Relaxed crystal structures

ZnHf6N3 (P21/m), relaxed in r2SCAN:
{"group": "P2_1/m", "cell": {"a": 9.966, "b": 3.19, "c": 10.099, "beta": 108.32}, "sites": [["Zn", "2e", 0.1117, 0.25, 0.365], ["Hf", "2e", 0.0438, 0.25, 0.8737], ["Hf", "2e", 0.2592, 0.25, 0.169], ["Hf", "2e", 0.4487, 0.25, 0.7355], ["Hf", "2e", 0.6406, 0.25, 0.5472], ["Hf", "2e", 0.6536, 0.25, 0.0507], ["Hf", "2e", 0.8432, 0.25, 0.3615], ["N", "2e", 0.2358, 0.25, 0.7861], ["N", "2e", 0.4507, 0.25, 0.3584], ["N", "2e", 0.858, 0.25, 0.9767]]}

Sc2CdN (P63/mmc), relaxed in r2SCAN:
{"group": "P6_3/mmc", "cell": {"a": 3.234, "c": 15.025}, "sites": [["Sc", "4f", "1/3", "2/3", 0.0814], ["Cd", "2d", "1/3", "2/3", 0.75], ["N", "2a", 0, 0, 0]]}
